Computed properties of Nb8CuNi3 (C2/m)

Nb8CuNi3 was built from Nb2Pt (Fmmm; itself a constructed crystal) by replacing 75% of the Pt by Ni in an ordered pattern, then replacing Pt by Cu.

We optimised the atoms and lattice with plane-wave r2SCAN in our DFT code, keeping the symmetry. For comparison we relaxed it with the hybrid HSE06 (our DFT code) and PBEsol (our DFT code).

Computing times, on virtual CPUs of a shared AMD EPYC server
Method | k-points | One run
r2SCAN (our DFT code) | 6×6×5 | 1.9 min on 1 CPU
PBEsol (our DFT code) | 6×6×5 | 64 s on 1 CPU
MS-PBEl (VASP) | 6×6×5 | not given
r2SCAN (our DFT code, second run) | 6×6×5 | 2 min on 2 CPUs
HSE06 (our DFT code) | 6×6×5 | 88 s on 8 CPUs
HISS+SOC (our DFT code) | 6×6×5 | 7.2 min on 16 CPUs
One run is the wall time to compute the 12-atom cell from scratch, at fixed geometry with those k-points, plus any analysis of its bands, orbitals and charges, which differs between methods.

The properties listed below are for a state with no moment on Ni. HSE06 tends to make a metal's bands too wide and its moments too large, so a GGA is often nearer to measurement. The density of states is a broadened average over interpolated bands, and can be 20% or more from the value at the Fermi level itself.

Property | Method and value
Formation energy (eV/atom) | r2SCAN gives −0.066, HSE06 gives −0.042, PBEsol gives −0.083
Volume per atom (Å³) | r2SCAN gives 15.49, HSE06 gives 15.37, PBEsol gives 15.16
Bulk modulus (GPa) | r2SCAN gives 186, PBEsol gives 193
Density of states within 0.4 eV of E_F (states/eV per atom) | r2SCAN gives 0.77, HSE06 gives 0.58, PBEsol gives 0.78
Shear modulus (GPa) | r2SCAN gives 68, PBEsol gives 69

It has no band gap in r2SCAN, and the states at the Fermi level are mainly Nb d. It has none in HSE06 or HISS+SOC either. The machine-learned potential MACE-MPA-0 disagrees on the shear modulus, giving 43 GPa.

At 0 K, PBEsol finds no imaginary vibration at the zone centre.

data_Nb8CuNi3
_symmetry_space_group_name_H-M 'C2/m'
_symmetry_Int_Tables_number 12
_cell_length_a 8.395
_cell_length_b 7.053
_cell_length_c 6.62
_cell_angle_alpha 90
_cell_angle_beta 108.47
_cell_angle_gamma 90
loop_
_atom_site_label
_atom_site_fract_x
_atom_site_fract_y
_atom_site_fract_z
Nb1 0.0783 0.2465 0.3135
Nb2 0.173 0 0.6916
Nb3 0.3275 0 0.3101
Ni1 0 0 0
Ni2 0.25 0.25 0
Cu1 0 0.5 0